Relaxed structures: amorphous SiO2/HfO2 with an oxide layer of 50% Bi and 50% Ce

Each slab has the added oxide between SiO2 below and HfO2 above. Learned potentials melted, quenched and relaxed it. DFT then relaxed only its middle, for up to 12 steps.

A slab (Bi4Ce4Hf24O110Si24), relaxed in r2SCAN:
166
Lattice="10.5 0 0 0 10.5 0 0 0 30" pbc="T T F"
O 6.88 1.986 5.495
O 9.453 3.037 5.484
O 0.9 5.006 5.588
O 8.8 5.603 5.709
O 7.811 8.13 5.73
O 8.746 0.333 5.868
O 3.539 5.602 5.886
O 6.226 5.941 5.988
O 4.389 0.881 6.147
Si 8.409 1.913 6.07
Si 9.922 4.499 6.104
O 1.839 7.519 6.098
O 4.967 3.49 6.193
Si 7.684 6.596 6.331
Si 5.539 1.998 6.417
Si 2.026 5.938 6.352
O 10.185 8.838 6.417
O 2.057 10.131 6.399
Si 4.941 5.082 6.504
Si 8.664 9.329 6.478
Si 1.22 8.806 6.841
Si 3.386 0.126 7.188
O 8.416 2.32 7.642
O 10.035 4.465 7.733
O 7.998 6.759 7.945
O 3.985 9.291 7.874
O 5.978 1.661 7.963
O 1.813 5.718 7.952
O 8.048 9.364 7.998
O 4.933 5.23 8.108
O 3.024 1.074 8.432
O 1.68 3.224 8.53
O 1.264 8.725 8.463
Si 0.859 4.606 8.647
O 5.887 7.891 8.657
Si 7.259 2.281 8.757
Si 7.469 8.053 8.797
Si 4.512 8.521 9.175
Si 2.831 2.405 9.309
O 6.769 3.722 9.344
Si 5.281 4.371 9.415
O 4.221 3.175 9.468
O 9.896 10.216 9.544
O 3.551 7.29 9.72
Si 0.718 9.322 9.846
O 7.875 1.445 9.973
O 0.417 4.932 10.157
O 7.896 8.07 10.346
O 4.822 9.376 10.53
Si 9.149 0.694 10.611
O 5.092 5.344 10.7
O 1.722 10.22 10.749
O 2.377 2.198 10.837
O 0.337 8.067 10.775
Si 3.823 6.329 11.021
O 10.377 1.525 11.218
O 2.595 5.354 11.481
Si 1.423 1.12 11.568
Si 0.986 5.038 11.663
Si 7.927 8.742 11.818
O 8.427 10.282 11.754
Si 4.851 8.894 12.114
O 4.278 7.335 12.218
Si 0.192 7.799 12.359
O 0.406 6.23 12.543
O 6.464 8.708 12.501
O 8.415 2.618 12.559
O 0.403 3.796 12.565
O 9.069 8.005 12.715
O 4.077 9.909 13.038
O 1.7 1.106 13.137
Bi 6.77 1.569 13.308
Si 9.429 3.554 13.389
O 1.181 8.521 13.37
O 8.727 4.94 13.789
O 5.975 3.37 14.007
Ce 6.719 5.539 14.427
Ce 2.445 10.066 14.649
O 9.963 2.751 14.727
O 10.347 10.208 14.802
Bi 1.688 3.043 14.9
O 7.572 1.322 15.2
O 3.687 1.65 15.175
O 4.426 5.081 15.208
Bi 9.857 8.248 15.336
O 3.882 8.543 15.325
O 7.108 7.24 15.383
Ce 3.237 6.719 15.933
Hf 9.404 1.006 16.023
Ce 4.945 3.028 16.007
O 1.119 1.516 16.216
O 1.714 5.049 16.219
O 1.358 8.417 16.238
O 6.802 4.574 16.372
O 8.548 9.523 16.454
Bi 6.707 8.665 17.243
O 3.12 3.055 17.712
O 8.666 1.924 17.793
O 5.046 6.554 17.786
O 5.318 0.223 17.911
O 2.651 10.234 17.986
O 0.112 10.39 18.013
O 0.072 6.706 18.06
O 2.566 6.893 18.057
O 5.784 3.199 18.239
O 0.44 3.301 18.161
Hf 6.574 5.273 18.236
Hf 1.612 1.52 18.257
Hf 1.415 5.071 18.255
Hf 1.35 8.631 18.314
O 7.702 7.052 18.414
Hf 6.814 1.346 18.667
O 7.635 9.937 18.893
O 8.238 4.756 19.296
Hf 9.431 3.14 19.542
Hf 4.125 3.249 19.547
Hf 4.079 10.242 19.518
O 2.915 4.941 19.625
Hf 9.313 6.602 19.56
Hf 4.025 6.87 19.58
Hf 9.371 10.448 19.628
O 2.959 1.56 19.794
O 2.739 8.563 19.843
O 10.325 8.538 19.92
O 0.27 1.518 20.009
O 0.136 5.031 20.045
O 5.439 5.118 20.006
O 5.282 8.514 19.969
O 5.423 1.492 20.134
O 8.159 1.631 20.187
O 4.245 3.282 21.706
O 9.495 3.277 21.697
O 4.245 6.782 21.704
O 9.493 6.781 21.697
O 4.247 10.285 21.705
O 9.496 10.282 21.701
O 1.526 3.284 21.893
O 6.774 3.284 21.899
O 1.525 6.782 21.897
O 6.775 6.785 21.904
O 1.526 10.281 21.896
O 6.776 10.287 21.899
Hf 0.411 1.531 22.178
Hf 5.66 1.535 22.188
Hf 0.412 5.03 22.179
Hf 5.663 5.034 22.189
Hf 0.413 8.532 22.181
Hf 5.663 8.536 22.187
Hf 2.996 3.282 23.288
Hf 8.25 3.282 23.286
Hf 2.999 6.781 23.289
Hf 8.252 6.782 23.289
Hf 2.998 10.282 23.288
Hf 8.25 10.284 23.288
O 1.853 1.534 23.704
O 4.296 1.532 23.665
O 7.105 1.535 23.713
O 9.548 1.533 23.657
O 1.853 5.032 23.71
O 4.297 5.033 23.664
O 7.107 5.033 23.715
O 9.548 5.03 23.654
O 1.854 8.533 23.711
O 4.296 8.531 23.661
O 7.106 8.538 23.715
O 9.549 8.527 23.657

A slab (Bi4Ce4Hf24O110Si24), relaxed in r2SCAN:
166
Lattice="10.5 0 0 0 10.5 0 0 0 30" pbc="T T F"
O 8.882 0.385 5.207
O 0.942 1.291 5.3
O 3.593 0.827 5.434
O 0.524 9.231 5.43
O 6.196 0.616 5.519
O 0.556 6.672 5.661
Si 10.387 0.167 5.787
O 2.601 3.229 5.942
Si 2.325 1.642 6.043
O 7.774 2.646 6
Si 7.65 1.052 6.053
O 9.667 4.363 6.158
O 2.803 8.039 6.166
O 5.389 7.23 6.349
Si 1.197 8.036 6.282
Si 4.857 0.524 6.418
O 7.023 5.058 6.423
Si 0.125 5.529 6.728
Si 8.195 3.984 6.779
O 4.294 5.002 6.754
Si 5.708 5.776 7.011
Si 4.173 8.086 7.027
O 4.696 9.592 7.119
Si 2.924 4.26 7.157
O 10.269 0.291 7.397
O 1.544 5.079 7.388
O 7.701 0.554 7.605
O 2.305 1.253 7.646
O 4.858 1.587 7.676
O 9.619 6.216 7.822
O 0.794 8.129 7.88
O 8.791 8.791 8.302
Si 8.999 10.402 8.307
O 8.339 3.732 8.376
O 3.883 7.493 8.52
Si 3.509 1.893 8.553
O 3.242 3.494 8.562
O 5.988 5.991 8.598
Si 9.894 7.629 8.558
O 9.18 0.184 9.866
O 3.445 1.226 9.999
Si 8.533 3.644 9.968
Si 6.101 6.533 10.144
O 10.194 7.334 10.123
O 7.598 7.204 10.323
O 9.708 2.635 10.433
O 7.122 3.019 10.475
Ce 2.934 7.584 10.46
O 8.939 5.035 10.684
O 5.205 7.721 10.794
O 3.14 5.71 10.956
Si 8.974 6.626 10.998
Si 9.657 1.148 11.071
O 6.018 5.241 11.158
Si 4.093 1.42 11.481
O 4.641 2.964 11.528
O 5.252 0.314 11.614
O 0.611 0.727 11.608
Si 6.107 3.671 11.559
O 8.542 0.934 12.232
Ce 6.735 9.46 12.301
O 9.043 7.133 12.494
O 2.291 7.599 12.527
O 2.971 1.208 12.61
Si 1.391 1.156 13.001
O 6.701 3.428 13.03
O 0.703 5.316 13.163
Ce 3.171 5.456 13.207
O 0.944 2.719 13.261
O 4.944 6.046 13.67
O 6.527 8.183 13.714
Hf 7.93 2.024 13.883
Bi 0.562 7.481 13.933
O 9.068 3.88 14.05
Si 0.201 3.992 13.964
Bi 7.201 6.066 14.046
O 1.061 0.04 14.111
O 6.682 0.387 14.07
O 9.587 1.62 15.07
O 2.132 6.504 15.137
O 3.644 4.14 15.285
O 8.79 7.127 15.346
O 0.631 4.179 15.524
O 7.233 2.165 15.825
O 6.438 4.907 15.793
O 1.924 1.76 15.924
Hf 6.521 0.288 16.136
Hf 0.413 0.489 16.07
O 8.178 9.727 16.148
O 4.424 0.329 16.183
Si 4.954 4.431 16.229
O 0.081 8.91 16.172
Si 9.038 8.364 16.371
Ce 9.022 3.401 16.575
Hf 2.149 5.103 16.619
Bi 3.645 8.961 16.95
O 4.279 5.631 17.148
O 5.038 3.075 17.2
O 5.871 8.919 17.24
Hf 3.285 1.719 17.26
O 9.871 1.518 17.749
O 2 10.496 17.734
O 10.028 4.68 17.811
O 8.738 7.868 17.893
O 2.339 3.443 17.977
O 1.88 6.489 18.016
O 6.456 0.931 18.284
O 7.519 4.126 18.334
Bi 6.06 6.194 18.553
O 3.983 9.826 18.924
Hf 6.049 2.822 19.084
Hf 6.043 9.596 19.137
O 4.01 1.963 19.454
Hf 9.18 4.646 19.617
Si 1.642 6.442 19.616
O 0.055 9.759 19.575
O 5.181 4.632 19.735
Hf 9.408 8.125 19.718
Hf 9.949 1.345 19.763
O 5.257 7.809 19.774
Hf 2.146 9.894 19.848
O 0.171 3.243 19.941
O 0.012 6.365 19.859
Hf 2.253 3.14 19.975
O 7.991 6.348 20.125
O 7.886 9.523 20.107
O 8.128 2.628 20.16
O 2.062 7.912 20.179
O 1.444 1.226 20.328
O 2.264 5.099 20.264
O 5.809 2.759 21.259
O 5.703 9.958 21.262
O 5.827 6.331 21.59
O 9.255 0.971 21.767
O 9.158 4.583 21.787
O 9.213 8.107 21.809
O 3.257 9.978 21.774
Hf 4.736 1.134 21.93
O 3.337 2.878 21.867
Hf 4.833 4.671 21.902
Hf 4.824 8 21.889
O 3.502 6.375 22.015
Hf 7.723 2.844 22.179
Hf 7.722 6.348 22.178
Hf 7.722 9.845 22.181
O 6.832 1.095 22.804
O 0.808 2.836 22.835
O 6.834 4.596 22.796
O 0.807 6.341 22.837
O 6.832 8.095 22.805
O 0.806 9.839 22.846
Hf 10.246 4.594 23.538
Hf 10.244 8.094 23.547
Hf 10.244 1.093 23.551
O 3.885 1.091 23.724
O 3.887 4.595 23.723
O 3.889 8.094 23.735
Hf 2.558 2.841 23.771
Hf 2.559 6.342 23.773
Hf 2.559 9.839 23.777
O 9.03 2.843 23.898
O 9.028 6.338 23.893
O 9.028 9.839 23.904
O 1.519 1.094 24.62
O 1.519 4.589 24.611
O 1.518 8.088 24.618

A slab (Bi4Ce4Hf24O110Si24), relaxed in r2SCAN:
166
Lattice="10.5 0 0 0 10.5 0 0 0 30" pbc="T T F"
O 8.595 2.858 5.492
O 0.786 3.398 5.668
O 10.207 0.818 5.757
O 5.875 2.416 5.814
O 2.65 5.409 5.831
O 3.262 2.797 5.967
O 3.583 8.041 6.04
O 1.741 9.798 6.033
Si 10.053 2.413 6.095
O 4.184 0.282 6.253
Si 7.246 3.088 6.394
Si 2.167 3.931 6.372
Si 4.482 1.883 6.498
O 9.866 8.601 6.451
O 5.073 6.066 6.605
Si 3.532 6.531 6.645
O 7.477 7.368 6.642
Si 3.209 9.513 6.628
Si 0.245 10.005 6.567
O 7.181 4.684 6.676
Si 6.567 6.095 7.179
Si 8.673 8.107 7.475
O 10.048 2.59 7.705
O 7.49 2.323 7.803
O 2.063 4.099 8.006
O 4.572 2.184 8.087
O 2.935 6.519 8.165
O 3.147 9.309 8.23
O 0.291 10.341 8.157
O 8.343 9.506 8.269
Si 8.811 2.454 8.725
O 8.938 7.068 8.744
O 6.499 6.269 8.8
Si 2.335 5.307 9.077
Si 9.527 10.202 9.167
Si 4.075 2.906 9.528
O 8.935 1.124 9.626
O 3.695 4.497 9.689
O 8.729 3.655 9.794
Si 7.66 6.848 9.791
Si 3.381 9.022 9.813
O 2.744 2.051 9.913
Bi 5.993 0.583 10.083
O 1.266 5.506 10.239
O 1.901 8.697 10.344
O 4.278 7.743 10.38
O 4.095 10.306 10.438
O 5.296 2.522 10.518
O 9.904 9.372 10.463
O 7.351 8.246 10.557
O 7.738 5.761 10.952
Si 8.45 4.343 11.257
Si 0.819 9.423 11.271
O 1.185 0.496 11.419
Si 2.081 1.82 11.359
O 1.139 3.118 11.561
Si 0.88 4.695 11.63
O 9.832 4.876 11.915
Si 4.397 7.466 11.983
O 6.531 10.317 11.951
Si 7.075 8.808 12.088
O 7.632 3.46 12.296
O 4.194 5.878 12.339
O 3.156 1.78 12.566
O 5.895 7.751 12.616
O 0.561 8.68 12.643
O 3.369 8.349 12.837
O 1.679 5.332 12.875
O 8.165 8.708 13.246
Si 3.165 5.361 13.483
O 5.587 2.173 13.736
Si 3.941 2.33 13.842
O 3.628 3.917 14.042
O 9.514 0.708 14.125
Bi 6.862 3.888 14.226
Hf 9.972 9.28 14.176
O 3.25 6.391 14.733
Hf 2.955 8.454 14.799
O 8.802 3.686 14.98
O 1.372 9.509 15.077
O 3.668 1.432 15.171
O 4.886 8.892 15.225
Ce 6.264 7.306 15.276
O 9.345 7.545 15.256
Bi 5.629 0.784 15.61
Ce 9.42 1.627 15.964
O 6.684 2.531 16.23
O 1.198 5.829 16.161
O 0.49 2.964 16.319
O 9.607 9.812 16.294
Ce 9.844 5.112 16.363
O 7.572 6.121 16.48
O 5.045 6.069 16.556
Si 8.99 8.361 16.612
O 7.383 8.73 16.748
O 2.862 7.999 16.874
Hf 3.008 5.937 16.981
O 9.709 7.61 17.839
O 2.83 4.073 17.863
Bi 1.546 9.553 17.851
O 7.775 0.779 18.018
O 0 1.137 17.999
O 5.259 0.727 18.081
O 2.558 0.944 18.08
O 7.954 4.137 18.073
Hf 6.555 5.774 18.245
O 5.398 4.148 18.333
O 0.057 4.385 18.341
Hf 1.341 2.71 18.354
O 5.697 7.747 18.447
Hf 6.674 2.517 18.471
Hf 6.564 9.597 18.526
O 3.123 6.25 19.043
O 2.987 9.337 19.511
O 8.036 6.136 19.637
Ce 9.299 0.721 19.71
Hf 3.881 0.817 19.684
Hf 3.945 4.252 19.7
O 8.06 9.189 19.689
Hf 9.227 4.32 19.801
Hf 4.218 7.743 19.83
Hf 9.454 7.631 19.864
O 2.786 2.585 19.96
O 8.02 2.56 19.989
O 5.312 2.407 20.154
O 0.137 2.606 20.203
O 0.135 9.371 20.194
O 5.376 9.63 20.241
O 5.304 5.911 20.28
O 0.036 6.005 20.355
O 4.171 0.744 21.922
O 9.422 0.75 21.916
O 4.167 4.248 21.92
O 9.416 4.249 21.917
O 4.17 7.748 21.923
O 9.419 7.741 21.92
O 1.447 0.743 22.118
O 6.699 0.744 22.109
O 1.445 4.244 22.122
O 6.695 4.244 22.11
O 1.447 7.738 22.121
O 6.696 7.745 22.111
Hf 0.332 2.493 22.404
Hf 5.581 2.493 22.401
Hf 0.33 5.991 22.41
Hf 5.58 5.994 22.4
Hf 0.334 9.491 22.403
Hf 5.58 9.494 22.404
Hf 2.918 0.741 23.508
Hf 8.168 0.744 23.499
Hf 2.919 4.242 23.509
Hf 8.165 4.243 23.501
Hf 2.918 7.74 23.51
Hf 8.166 7.743 23.502
O 1.77 2.492 23.934
O 4.211 2.493 23.874
O 7.018 2.494 23.927
O 9.459 2.496 23.872
O 1.771 5.991 23.94
O 4.214 5.994 23.876
O 7.019 5.994 23.925
O 9.46 5.993 23.881
O 1.769 9.49 23.933
O 4.212 9.496 23.879
O 7.019 9.494 23.928
O 9.46 9.497 23.87

A slab (Bi4Ce4Hf24O110Si24), relaxed in r2SCAN:
166
Lattice="10.5 0 0 0 10.5 0 0 0 30" pbc="T T F"
O 2.804 2.815 5.504
O 8.186 3.61 5.485
O 4.209 0.537 5.715
O 5.684 2.677 5.651
O 9.304 6.249 5.742
O 0.268 4.088 5.825
O 7.726 0.898 5.869
O 0.856 7.983 5.926
Si 4.201 2.12 6.077
O 6.186 9.282 6.147
Si 7.235 2.443 6.16
Si 9.264 4.665 6.158
O 3.549 8.567 6.235
O 8.827 8.846 6.168
Si 1.425 3.113 6.396
Si 9.853 7.605 6.478
Si 4.667 9.713 6.536
Si 7.643 9.903 6.561
O 0.707 1.694 6.789
Si 2.077 8.446 6.91
O 1.689 9.894 7.515
O 4.124 2.274 7.683
O 8.797 4.752 7.713
O 7.365 2.613 7.782
O 1.978 3.761 7.781
Si 0.971 0.713 8.072
O 2.145 7.383 8.143
O 10.065 7.369 8.104
O 4.688 10.034 8.124
O 7.71 10.076 8.171
Si 2.926 2.761 8.65
Si 7.881 3.848 8.7
O 10.11 0.345 8.835
O 1.993 1.491 9.08
Si 0.854 7.152 9.107
O 6.442 4.494 9.178
Si 8.731 10.201 9.455
Si 4.604 9.872 9.736
O 3.721 3.627 9.75
O 0.981 5.68 9.784
O 8.779 3.479 9.956
Si 5.153 4.331 10.166
O 5.357 8.485 10.194
O 5.306 0.75 10.297
O 0.756 8.254 10.258
O 8.924 8.873 10.348
O 3.131 9.805 10.382
O 8.217 0.801 10.573
O 4.792 5.836 10.606
O 5.64 3.271 11.331
Si 5.076 7.294 11.273
Si 0.998 5.432 11.395
Si 9.044 3.935 11.476
Si 10.055 8.251 11.478
Si 5.183 1.708 11.599
O 0.13 4.089 11.689
Bi 2.059 0.415 11.762
O 8.255 5.309 11.78
Si 8.04 1.214 12.109
O 0.25 6.727 12.05
O 2.385 5.304 12.194
O 6.368 7.063 12.212
O 3.769 1.624 12.307
O 3.902 7.756 12.269
O 8.578 2.706 12.41
O 0.24 9.399 12.44
O 6.438 1.198 12.577
O 8.794 7.878 12.625
Si 7.829 6.596 12.699
O 8.541 0.243 13.289
Bi 2.444 6.998 13.484
O 2.359 9.903 13.659
O 7.655 6.067 14.223
Bi 5.508 4.606 14.349
O 4.945 10.364 14.406
Hf 6.892 0.146 14.604
Ce 10.179 9.555 14.617
O 3.804 5.837 14.794
Si 3.46 9.919 14.845
O 8.032 9.165 15.308
O 7.468 1.755 15.445
O 3.524 8.409 15.447
O 4.812 3.162 15.672
O 10.295 0.954 15.818
O 2.98 0.567 15.928
O 5.901 5.56 16.211
Ce 7.969 7.025 16.236
O 1.048 9.237 16.181
O 9.957 7.35 16.397
Hf 4.217 6.871 16.547
O 5.865 8.093 16.658
Hf 4.48 1.706 16.841
Hf 8.866 2.279 16.775
O 5.855 0.207 16.932
O 8.112 4.112 16.879
Hf 1.265 0.535 17.348
O 2.527 6.718 17.622
Si 6.098 9.328 17.702
Hf 0.867 7.948 17.907
O 2.853 1.927 17.969
Hf 6.433 4.456 17.97
O 0.075 2.154 18.058
O 2.417 9.561 18.204
O 7.924 1.725 18.345
O 7.582 8.966 18.255
O 7.662 6.254 18.355
O 5.243 2.767 18.508
O 4.941 5.995 18.526
O 10.296 9.68 18.494
O 0.127 6.137 18.859
O 5.004 9.02 18.879
O 1.76 3.742 19.842
O 7.216 4.281 19.794
Hf 8.986 5.769 19.846
Hf 8.761 9.595 19.835
Hf 3.37 2.448 19.913
Ce 2.505 5.87 19.904
Bi 5.982 7.265 19.865
Hf 0.268 2.346 20.014
O 1.666 7.904 19.954
Hf 3.095 9.495 20.035
O 1.749 0.972 20.09
O 6.969 0.035 20.202
Ce 6.95 2.018 20.225
O 9.107 7.706 20.543
O 4.289 0.725 20.577
O 9.452 0.861 20.624
O 9.687 4.028 20.623
O 4.157 4.192 20.625
O 4.037 7.639 20.664
O 2.896 2.419 22.244
O 8.147 2.427 22.247
O 2.901 5.925 22.242
O 8.149 5.924 22.248
O 2.899 9.431 22.247
O 8.15 9.424 22.247
O 0.174 2.425 22.443
O 5.425 2.423 22.441
O 0.177 5.923 22.437
O 5.427 5.925 22.444
O 0.176 9.424 22.445
O 5.429 9.425 22.438
Hf 4.31 0.673 22.731
Hf 9.562 0.674 22.731
Hf 4.314 4.174 22.727
Hf 9.561 4.174 22.731
Hf 4.315 7.676 22.729
Hf 9.563 7.673 22.731
Hf 1.648 2.423 23.83
Hf 6.896 2.423 23.831
Hf 1.649 5.922 23.826
Hf 6.899 5.923 23.834
Hf 1.649 9.424 23.832
Hf 6.898 9.424 23.831
O 2.942 0.675 24.206
O 8.19 0.676 24.202
O 2.943 4.173 24.197
O 8.192 4.176 24.206
O 2.943 7.676 24.198
O 8.193 7.674 24.204
O 0.5 0.675 24.258
O 5.749 0.673 24.257
O 0.502 4.176 24.256
O 5.751 4.174 24.255
O 0.502 7.671 24.257
O 5.752 7.677 24.259

A slab (Bi4Ce4Hf24O110Si24), relaxed in r2SCAN:
166
Lattice="10.5 0 0 0 10.5 0 0 0 30" pbc="T T F"
O 7.322 1.73 5.45
O 6.641 9.567 5.53
O 9.236 10.458 5.559
O 7.495 7.1 5.716
O 0.609 8.67 5.675
O 7.77 4.581 5.768
O 1.306 0.767 5.918
Si 7.697 0.242 6.002
O 10.034 6.24 5.981
O 4.83 7.526 6.117
O 2.22 6.694 6.175
Si 0.179 10.134 6.213
Si 6.352 8.117 6.262
O 3.028 2.708 6.389
Si 7.357 3.101 6.356
Si 8.454 5.959 6.358
O 4.219 4.967 6.478
Si 0.727 7.261 6.476
Si 3.73 6.478 6.742
O 5.844 3.1 6.974
Si 1.938 1.7 7.09
Si 4.263 3.494 7.145
O 8.655 2.882 7.285
O 7.672 0.173 7.636
O 6.643 8.289 7.845
O 0.143 10.117 7.843
O 0.671 2.4 7.891
O 8.443 6.073 7.991
O 0.541 7.594 8.076
O 2.887 0.908 8.177
O 3.634 6.554 8.339
Si 9.725 2.888 8.472
Si 7.491 9.409 8.645
O 3.903 3.24 8.737
Si 0.024 8.908 8.924
O 10.012 4.357 9.107
O 8.904 8.785 9.108
Si 3.554 1.758 9.356
Si 8.792 5.415 9.428
O 9.272 2.075 9.814
Si 4.066 7.12 9.79
O 4.772 0.92 9.976
O 4.277 8.738 9.994
O 6.733 9.797 9.984
O 7.425 4.761 10.12
O 5.451 6.391 10.168
O 0.717 9.193 10.346
O 2.372 1.837 10.428
Si 5.236 9.948 10.548
O 9.432 6.334 10.624
O 2.898 6.566 10.738
Si 6.219 5.337 11.095
Si 9.412 2.431 11.399
O 9.622 4.004 11.818
O 5.206 4.201 11.751
Si 1.95 2.184 11.922
O 0.345 1.83 11.951
Si 9.95 5.591 11.98
O 5.386 10.076 12.143
O 8.213 1.781 12.211
O 2.533 3.641 12.211
O 0.976 5.899 12.331
O 6.828 6.161 12.333
Si 2.452 6.574 12.285
Ce 1.13 9.738 12.443
O 2.373 8.109 12.752
Si 3.954 4.18 12.866
O 2.474 1.094 12.983
Bi 6.267 1.331 12.97
O 3.525 5.72 13.165
O 9.173 6.045 13.336
Si 7.616 6.428 13.715
O 10.012 9.721 13.666
O 4.261 3.199 14.099
O 7.569 7.961 14.226
O 7.207 0.458 14.595
O 4.697 7.858 14.818
Bi 9.412 3.7 14.978
O 7.08 5.572 14.967
O 2.937 10.008 15.042
Hf 8.606 9.468 15.066
Ce 2.933 1.635 15.325
O 2.053 7.555 15.404
O 0.486 2.335 15.513
Si 3.364 8.506 15.514
O 10.146 5.141 16.291
Ce 6.094 7.254 16.305
O 9.83 8.205 16.306
O 8.994 0.424 16.573
O 4.443 1.535 16.726
O 7.224 9.052 16.735
O 8.386 3.129 16.792
Hf 1.076 6.63 16.812
Bi 6.954 1.286 16.957
O 3.929 8.508 17.053
O 2.601 5.414 17.286
O 2.021 1.448 17.438
Hf 0.001 1.584 17.381
O 7.715 6.445 17.768
Hf 8.936 4.832 18.106
Ce 9.054 8.605 18.22
O 1.571 7.87 18.321
O 5.059 6.694 18.51
O 10.327 3.167 18.596
O 5.032 3.281 18.613
O 10.196 6.35 18.631
O 10.463 10.405 18.586
Hf 3.609 1.663 18.75
Hf 3.773 5 18.823
Hf 3.549 8.247 19.047
O 4.393 10.239 19.016
O 6.988 1.303 19.219
O 2.623 3.499 19.454
O 7.758 4.268 19.616
O 7.403 8.979 19.6
O 2.863 6.337 19.969
O 2.15 1.219 20.113
Hf 6.237 3.161 20.235
Bi 6.548 6.724 20.161
Hf 0.947 6.878 20.256
Hf 5.987 10.261 20.259
Hf 0.879 3.079 20.356
Hf 0.861 10.237 20.387
O 2.253 8.79 20.511
O 5.161 4.902 20.697
O 5.056 8.376 20.71
O 10.149 8.446 20.692
O 4.971 1.558 20.8
O 0.151 4.968 20.797
O 10.212 1.479 20.887
O 6.19 3.227 22.444
O 0.944 6.727 22.45
O 6.192 6.723 22.442
O 6.192 10.224 22.444
O 0.942 3.222 22.451
O 0.943 10.224 22.454
O 3.661 3.224 22.636
O 8.916 3.226 22.643
O 3.666 6.725 22.643
O 8.914 6.728 22.638
O 3.665 10.227 22.637
O 8.918 10.225 22.644
Hf 4.781 1.476 22.923
Hf 10.033 1.476 22.936
Hf 4.779 4.974 22.925
Hf 10.029 4.978 22.929
Hf 4.781 8.477 22.923
Hf 10.033 8.475 22.934
Hf 2.195 3.223 24.033
Hf 7.442 3.224 24.03
Hf 2.195 6.724 24.034
Hf 7.442 6.724 24.029
Hf 2.199 10.224 24.035
Hf 7.445 10.223 24.03
O 0.9 1.476 24.411
O 6.149 1.477 24.397
O 0.897 4.979 24.402
O 6.145 4.975 24.401
O 0.903 8.474 24.409
O 6.149 8.476 24.398
O 3.344 1.475 24.453
O 8.59 1.475 24.456
O 3.339 4.971 24.454
O 8.587 4.977 24.453
O 3.345 8.478 24.453
O 8.591 8.473 24.457
